Relaxed structures: Pna21 ZnSiN2(010) on R-3c Cr2O3(01-12)

1 cell of ZnSiN2(010) on 1 of Cr2O3(01-12), with [001] along [2-1-10]; the film is strained by +2.6% and −1.5% in the plane and −0.4% along its normal. The learned potential PET-MAD placed the film on the substrate, for up to three pairs of terminations. DFT then relaxed up to 6 Å on each side of the interface, with the rest of the substrate held and the rest of the film rigid, and the same atoms of each slab alone.

The interface (20 Cr, 24 N, 30 O, 12 Si and 12 Zn atoms), relaxed in r2SCAN+rVV10:
98
Lattice="4.943 0 0 0 5.364 0 0 0 50.4" pbc="T T F"
O 1.731 1.158 7.454
O 0.745 3.84 7.454
Cr 0.157 0.255 7.872
Cr 2.318 2.937 7.873
O 3.984 1.758 8.43
O 3.434 4.441 8.43
Cr 2.506 0.574 9.244
Cr 4.911 3.255 9.243
O 1.702 2.498 9.685
O 0.773 5.18 9.685
O 3.235 0.728 11.024
O 4.181 3.41 11.023
Cr 2.47 2.636 11.419
Cr 0.002 5.317 11.417
O 0.951 1.416 12.176
O 1.52 4.098 12.176
Cr 2.471 0.296 12.88
Cr 0 2.978 12.88
O 3.232 2.116 13.291
O 4.183 4.798 13.291
O 1.711 0.311 14.686
O 0.76 2.993 14.686
Cr 2.471 2.131 15.097
Cr 0 4.813 15.097
O 3.992 1.011 15.801
O 3.422 3.693 15.801
Cr 0 2.573 16.504
Cr 2.471 5.255 16.504
O 1.711 1.712 16.916
O 0.76 4.394 16.916
O 4.183 2.588 18.31
O 3.232 5.27 18.31
Cr 2.471 1.727 18.722
Cr 0 4.409 18.722
O 0.948 0.614 19.422
O 1.521 3.293 19.427
Cr 0.003 2.179 20.129
Cr 2.462 4.862 20.126
O 3.241 1.31 20.525
O 4.176 3.997 20.535
O 1.69 4.896 21.923
O 0.751 2.217 21.95
Cr 2.476 1.335 22.326
Cr 4.909 4.04 22.33
O 3.428 2.891 23.034
O 3.996 0.227 23.088
Cr 0.048 1.774 23.778
Cr 2.446 4.474 23.784
O 1.78 0.952 24.115
O 0.616 3.75 24.227
N 3.021 3.844 25.545
Si 4.694 3.668 25.733
Zn 2.234 1.999 25.759
N 0.15 1.991 25.886
N 0.269 4.704 27.02
Si 4.682 1.001 27.23
Zn 2.267 4.575 27.213
N 2.961 1.099 27.409
N 0.492 1.71 28.629
Si 2.222 1.8 28.804
Zn 4.716 3.622 28.761
N 2.692 3.494 28.95
N 2.688 0.812 30.178
Si 2.226 4.482 30.325
Zn 4.71 0.951 30.355
N 0.494 4.4 30.484
N 2.967 3.788 31.728
Zn 2.237 1.874 31.875
Si 4.696 3.708 31.894
N 0.215 2.014 32.057
N 0.215 4.698 33.272
Si 4.695 1.027 33.437
Zn 2.238 4.556 33.455
N 2.966 1.107 33.6
N 0.495 1.724 34.839
Si 2.224 1.803 35.003
Zn 4.711 3.638 34.984
N 2.687 3.496 35.169
N 2.686 0.814 36.381
Si 2.224 4.485 36.546
Zn 4.71 0.955 36.565
N 0.495 4.404 36.712
N 2.967 3.788 37.949
Zn 2.237 1.879 38.08
Si 4.699 3.71 38.117
N 0.217 2.016 38.269
N 0.213 4.692 39.501
Si 4.693 1.026 39.642
Zn 2.236 4.579 39.631
N 2.957 1.127 39.8
N 0.486 1.709 41.06
Si 2.214 1.799 41.232
Zn 4.703 3.582 41.291
N 2.707 3.479 41.404
Si 2.017 4.631 42.466
Zn 4.617 0.702 42.642
N 2.708 0.801 42.555
N 0.485 4.37 42.968

The strained slab of Pna21 ZnSiN2(010) alone (24 N, 12 Si and 12 Zn atoms), relaxed in r2SCAN+rVV10:
48
Lattice="4.943 0 0 0 5.364 0 0 0 30.72" pbc="T T F"
N 2.94 3.842 6.612
Zn 2.148 2.13 6.926
N 0.231 2.057 7.025
Si 4.479 3.588 7.097
N 0.23 4.737 8.169
Si 4.682 1.053 8.341
Zn 2.225 4.634 8.282
N 2.957 1.139 8.521
N 0.483 1.722 9.777
Si 2.216 1.824 9.935
Zn 4.705 3.633 9.944
N 2.68 3.52 10.079
N 2.685 0.832 11.309
Zn 4.704 0.969 11.494
Si 2.224 4.503 11.459
N 0.493 4.423 11.631
N 2.962 3.808 12.868
Zn 2.232 1.894 13.014
Si 4.691 3.728 13.034
N 0.21 2.034 13.197
N 0.21 4.718 14.412
Si 4.69 1.047 14.576
Zn 2.233 4.576 14.595
N 2.961 1.127 14.739
N 0.49 1.744 15.979
Si 2.219 1.823 16.143
Zn 4.706 3.659 16.124
N 2.682 3.516 16.309
N 2.681 0.834 17.521
Zn 4.705 0.975 17.704
Si 2.219 4.506 17.686
N 0.49 4.425 17.851
N 2.962 3.808 19.089
Zn 2.232 1.9 19.22
Si 4.694 3.73 19.257
N 0.212 2.037 19.409
N 0.208 4.712 20.64
Si 4.688 1.046 20.782
Zn 2.231 4.599 20.771
N 2.952 1.147 20.939
N 0.481 1.729 22.2
Si 2.209 1.819 22.371
Zn 4.698 3.602 22.431
N 2.702 3.499 22.543
Si 2.012 4.651 23.606
N 2.703 0.821 23.695
Zn 4.612 0.722 23.782
N 0.48 4.39 24.107

The interface (20 Cr, 24 N, 30 O, 12 Si and 12 Zn atoms), relaxed in r2SCAN+rVV10:
98
Lattice="4.943 0 0 0 5.364 0 0 0 50.4" pbc="T T F"
O 1.731 1.158 7.467
O 0.745 3.84 7.467
Cr 0.157 0.255 7.885
Cr 2.318 2.937 7.886
O 3.984 1.758 8.443
O 3.434 4.441 8.443
Cr 2.506 0.574 9.257
Cr 4.911 3.255 9.256
O 1.702 2.498 9.698
O 0.773 5.18 9.698
O 3.235 0.728 11.037
O 4.181 3.41 11.036
Cr 2.47 2.636 11.432
Cr 0.002 5.317 11.43
O 0.951 1.416 12.189
O 1.52 4.098 12.189
Cr 2.471 0.296 12.893
Cr 0 2.978 12.893
O 3.232 2.116 13.304
O 4.183 4.798 13.304
O 1.711 0.311 14.699
O 0.76 2.993 14.699
Cr 2.471 2.131 15.11
Cr 0 4.813 15.11
O 3.992 1.011 15.814
O 3.422 3.693 15.814
Cr 0 2.573 16.517
Cr 2.471 5.255 16.517
O 1.711 1.712 16.929
O 0.76 4.394 16.929
O 4.183 2.588 18.323
O 3.232 5.27 18.323
Cr 2.471 1.727 18.735
Cr 0 4.409 18.735
O 0.955 0.609 19.441
O 1.527 3.299 19.434
Cr 0.015 2.182 20.136
Cr 2.473 4.861 20.143
O 3.252 1.309 20.532
O 4.184 3.992 20.551
O 0.779 2.233 21.935
O 1.724 4.899 21.962
Cr 2.502 1.355 22.335
Cr 4.931 4.044 22.343
O 4.011 0.232 23.087
O 3.438 2.907 23.091
Cr 0.072 1.767 23.774
Cr 2.471 4.504 23.816
O 1.82 0.961 24.117
O 0.636 3.794 24.23
N 0.056 1.923 25.741
Si 4.749 3.581 25.747
N 3.035 3.929 25.729
Zn 2.205 1.918 25.796
N 0.554 4.417 27.039
Si 2.273 4.528 27.194
Zn 4.705 0.888 27.31
N 2.693 0.833 27.441
N 2.739 3.519 28.57
Si 2.253 1.834 28.795
Zn 4.759 3.658 28.796
N 0.53 1.763 28.973
N 3.005 1.146 30.2
Zn 2.288 4.59 30.312
Si 4.735 1.065 30.363
N 0.26 4.733 30.508
N 0.255 2.058 31.729
Zn 2.279 1.917 31.913
Si 4.736 3.751 31.894
N 3.007 3.832 32.06
N 0.536 4.449 33.297
Zn 4.749 0.999 33.443
Si 2.265 4.529 33.463
N 2.727 0.859 33.625
N 2.727 3.539 34.841
Si 2.263 1.846 35.005
Zn 4.749 3.681 35.024
N 0.534 1.766 35.168
N 3.006 1.149 36.408
Si 4.735 1.07 36.572
Zn 2.279 4.598 36.553
N 0.256 4.741 36.738
N 0.255 2.058 37.949
Zn 2.279 1.915 38.125
Si 4.734 3.752 38.117
N 3.001 3.827 38.271
N 0.525 4.438 39.527
Zn 4.751 0.986 39.614
Si 2.257 4.517 39.675
N 2.722 0.854 39.825
N 2.731 3.529 41.056
Si 2.286 1.845 41.229
Zn 4.738 3.633 41.321
N 0.552 1.778 41.394
Si 4.658 0.763 42.469
N 3.038 1.114 42.59
Zn 2.177 4.692 42.677
N 0.296 4.673 42.963

The strained slab of Pna21 ZnSiN2(010) alone (24 N, 12 Si and 12 Zn atoms), relaxed in r2SCAN+rVV10:
48
Lattice="4.943 0 0 0 5.364 0 0 0 30.72" pbc="T T F"
N 0.296 1.99 6.63
Zn 2.182 2.005 6.912
N 3.042 3.8 6.997
Si 4.661 3.449 7.111
N 0.558 4.464 8.191
Zn 4.747 0.958 8.277
Si 2.292 4.533 8.355
N 2.741 0.853 8.535
N 2.729 3.541 9.76
Si 2.266 1.842 9.915
Zn 4.758 3.676 9.975
N 0.536 1.762 10.067
N 3.01 1.149 11.319
Si 4.741 1.075 11.473
Zn 2.287 4.601 11.462
N 0.265 4.747 11.645
N 0.26 2.062 12.855
Zn 2.284 1.921 13.039
Si 4.741 3.755 13.02
N 3.012 3.836 13.186
N 0.541 4.452 14.423
Zn 4.754 1.002 14.57
Si 2.27 4.532 14.589
N 2.732 0.862 14.752
N 2.732 3.542 15.967
Si 2.268 1.849 16.132
Zn 4.754 3.684 16.15
N 0.539 1.769 16.295
N 3.011 1.152 17.534
Si 4.74 1.073 17.698
Zn 2.284 4.602 17.679
N 0.261 4.744 17.864
N 0.26 2.062 19.076
Si 4.739 3.755 19.244
Zn 2.284 1.918 19.252
N 3.006 3.831 19.397
Zn 4.756 0.989 20.74
N 0.53 4.441 20.653
Si 2.262 4.52 20.801
N 2.727 0.857 20.952
N 2.736 3.532 22.183
Si 2.291 1.849 22.356
Zn 4.742 3.636 22.448
N 0.557 1.782 22.521
Si 4.663 0.766 23.595
N 3.043 1.117 23.716
Zn 2.182 4.695 23.803
N 0.301 4.677 24.089
